Relaxed structures: Fm-3m Al(111) on Fm-3m Ir(111)

12 cells of Al(111) on 13 of Ir(111), with [11-2] along [3-41]; the film is strained by +0.3% and +0.3% in the plane and −0.1% along its normal. The learned potential PET-MAD placed the film on the substrate, for up to three pairs of terminations. DFT then relaxed up to 6 Å on each side of the interface, with the rest of the substrate held and the rest of the film rigid, and the same atoms of each slab alone.

The interface (Al72Ir78), relaxed in r2SCAN+rVV10:
150
Lattice="-2.71 9.3879 0 -6.7751 -7.0409 0 0 0 38.4" pbc="T T F"
Ir -6.771 -3.913 6.894
Ir -4.061 -3.913 6.894
Ir -8.126 -1.566 6.894
Ir -5.416 -1.566 6.894
Ir -2.706 -1.566 6.894
Ir -6.771 0.781 6.894
Ir -4.061 0.781 6.894
Ir -1.351 0.781 6.894
Ir -8.126 3.128 6.894
Ir -5.416 3.128 6.894
Ir -2.706 3.128 6.894
Ir -4.061 5.475 6.894
Ir -2.706 7.822 6.894
Ir -6.772 -5.478 9.059
Ir -5.417 -3.131 9.059
Ir -6.772 -0.784 9.059
Ir -4.062 -0.784 9.059
Ir -1.352 -0.784 9.059
Ir -8.127 1.563 9.059
Ir -5.417 1.563 9.059
Ir -2.707 1.563 9.059
Ir -6.772 3.91 9.059
Ir -4.062 3.91 9.059
Ir -1.352 3.91 9.059
Ir -5.417 6.257 9.059
Ir -2.707 6.257 9.059
Ir -5.42 -4.694 11.26
Ir -6.775 -2.347 11.26
Ir -4.065 -2.347 11.26
Ir -8.13 0 11.26
Ir -5.42 0 11.26
Ir -2.71 0 11.26
Ir 0 0 11.26
Ir -6.775 2.347 11.26
Ir -4.065 2.347 11.26
Ir -1.355 2.347 11.26
Ir -5.42 4.694 11.26
Ir -2.71 4.694 11.26
Ir -4.065 7.041 11.26
Ir -6.77 -3.898 13.484
Ir -4.066 -3.905 13.477
Ir -8.128 -1.556 13.479
Ir -5.418 -1.557 13.485
Ir -2.714 -1.557 13.481
Ir -6.769 0.786 13.484
Ir -4.059 0.791 13.479
Ir -1.351 0.796 13.475
Ir -8.124 3.134 13.475
Ir -5.412 3.131 13.475
Ir -2.706 3.143 13.475
Ir -4.07 5.481 13.473
Ir -2.713 7.83 13.475
Ir -6.765 -5.469 15.668
Ir -5.407 -3.123 15.692
Ir -6.781 -0.796 15.692
Ir -4.076 -0.773 15.692
Ir -1.371 -0.773 15.667
Ir -8.134 1.554 15.668
Ir -5.404 1.565 15.686
Ir -2.71 1.591 15.67
Ir -6.757 3.899 15.667
Ir -4.069 3.914 15.7
Ir -1.366 3.929 15.683
Ir -5.43 6.244 15.683
Ir -2.737 6.248 15.667
Ir -5.388 -4.728 17.874
Ir -8.177 -0.012 17.872
Ir -2.699 0.046 17.877
Ir -0.002 -0.001 17.856
Ir -6.776 2.283 17.877
Ir -1.298 2.385 17.883
Ir -4.124 7.073 17.874
Ir -6.763 -2.351 18.002
Ir -4.064 -2.33 18.01
Ir -5.435 -0.007 18.007
Ir -4.019 2.352 17.989
Ir -5.443 4.651 17.995
Ir -2.736 4.733 17.994
Al -6.387 -4.306 20.016
Al -5.42 -1.565 20.013
Al -2.569 -1.039 20.016
Al -7.297 0.641 20.011
Al -2.213 1.722 19.995
Al -6.877 3.399 19.996
Al -4.062 3.908 19.997
Al -3.094 6.6 19.986
Al -4.76 1.203 20.061
Al -1.367 4.649 20.057
Al -6.056 5.87 20.061
Al -9.482 2.34 20.275
Al -4.521 -4.662 22.334
Al -6.535 -2.753 22.331
Al -3.831 -1.944 22.328
Al -8.535 -0.802 22.33
Al -5.87 -0.003 22.328
Al -3.189 0.755 22.328
Al -5.213 2.749 22.312
Al -2.491 3.476 22.312
Al -4.476 5.48 22.317
Al -0.482 1.568 22.378
Al -7.876 1.967 22.381
Al -3.832 8.193 22.38
Al -7.635 -3.923 24.674
Al -4.925 -3.141 24.674
Al -6.957 -1.185 24.674
Al -4.247 -0.403 24.674
Al -1.537 0.38 24.674
Al -8.99 0.771 24.674
Al -6.28 1.553 24.674
Al -3.57 2.336 24.674
Al -8.312 3.509 24.674
Al -5.602 4.291 24.674
Al -2.892 5.074 24.674
Al -4.925 7.029 24.674
Al -6.054 -4.314 26.97
Al -8.087 -2.358 26.97
Al -5.377 -1.576 26.97
Al -2.667 -0.794 26.97
Al -7.409 0.38 26.97
Al -4.699 1.162 26.97
Al -1.989 1.944 26.97
Al -9.442 2.335 26.97
Al -6.732 3.118 26.97
Al -4.022 3.9 26.97
Al -6.054 5.856 26.97
Al -3.344 6.638 26.97
Al -7.18 -5.492 29.261
Al -6.502 -2.754 29.261
Al -3.792 -1.972 29.261
Al -8.535 -0.798 29.261
Al -5.825 -0.016 29.261
Al -3.114 0.766 29.261
Al -7.857 1.94 29.261
Al -5.147 2.722 29.261
Al -2.437 3.504 29.261
Al -7.18 4.678 29.261
Al -4.47 5.46 29.261
Al -3.792 8.198 29.261
Al -7.633 -3.934 31.576
Al -4.923 -3.152 31.576
Al -6.956 -1.196 31.576
Al -4.246 -0.413 31.576
Al -1.535 0.369 31.576
Al -8.988 0.76 31.576
Al -6.278 1.542 31.576
Al -3.568 2.325 31.576
Al -8.311 3.498 31.576
Al -5.601 4.28 31.576
Al -2.89 5.063 31.576
Al -4.923 7.019 31.576

The strained slab of Fm-3m Al(111) alone (Al72), relaxed in r2SCAN+rVV10:
72
Lattice="-2.71 9.3879 0 -6.7751 -7.0409 0 0 0 25.6" pbc="T T F"
Al -6.101 -4.298 6.975
Al -3.391 -3.515 6.975
Al -5.424 -1.559 6.975
Al -2.714 -0.777 6.975
Al -0.004 0.005 6.975
Al -7.456 0.396 6.975
Al -4.746 1.179 6.975
Al -2.036 1.961 6.975
Al -6.779 3.135 6.975
Al -4.069 3.917 6.975
Al -1.359 4.699 6.975
Al -3.391 6.655 6.975
Al -7.214 -5.475 9.314
Al -6.537 -2.737 9.314
Al -3.827 -1.954 9.314
Al -8.57 -0.781 9.314
Al -5.859 0.001 9.314
Al -3.149 0.784 9.314
Al -7.892 1.957 9.314
Al -5.182 2.74 9.314
Al -2.472 3.522 9.314
Al -7.214 4.695 9.314
Al -4.504 5.478 9.314
Al -3.827 8.216 9.314
Al -7.672 -3.908 11.653
Al -4.962 -3.126 11.653
Al -6.995 -1.17 11.653
Al -4.285 -0.388 11.653
Al -1.575 0.394 11.653
Al -9.027 0.785 11.653
Al -6.317 1.568 11.653
Al -3.607 2.35 11.653
Al -8.35 3.524 11.653
Al -5.64 4.306 11.653
Al -2.93 5.088 11.653
Al -4.962 7.044 11.653
Al -6.092 -4.3 13.948
Al -8.124 -2.344 13.948
Al -5.414 -1.561 13.948
Al -2.704 -0.779 13.948
Al -7.447 0.394 13.948
Al -4.737 1.177 13.948
Al -2.027 1.959 13.948
Al -9.479 2.35 13.948
Al -6.769 3.132 13.948
Al -4.059 3.915 13.948
Al -6.092 5.871 13.948
Al -3.382 6.653 13.948
Al -7.217 -5.478 16.24
Al -6.54 -2.739 16.24
Al -3.829 -1.957 16.24
Al -8.572 -0.784 16.24
Al -5.862 -0.001 16.24
Al -3.152 0.781 16.24
Al -7.895 1.954 16.24
Al -5.185 2.737 16.24
Al -2.474 3.519 16.24
Al -7.217 4.693 16.24
Al -4.507 5.475 16.24
Al -3.829 8.213 16.24
Al -7.671 -3.919 18.555
Al -4.961 -3.137 18.555
Al -6.993 -1.181 18.555
Al -4.283 -0.399 18.555
Al -1.573 0.383 18.555
Al -9.026 0.775 18.555
Al -6.316 1.557 18.555
Al -3.606 2.339 18.555
Al -8.348 3.513 18.555
Al -5.638 4.295 18.555
Al -2.928 5.077 18.555
Al -4.961 7.033 18.555
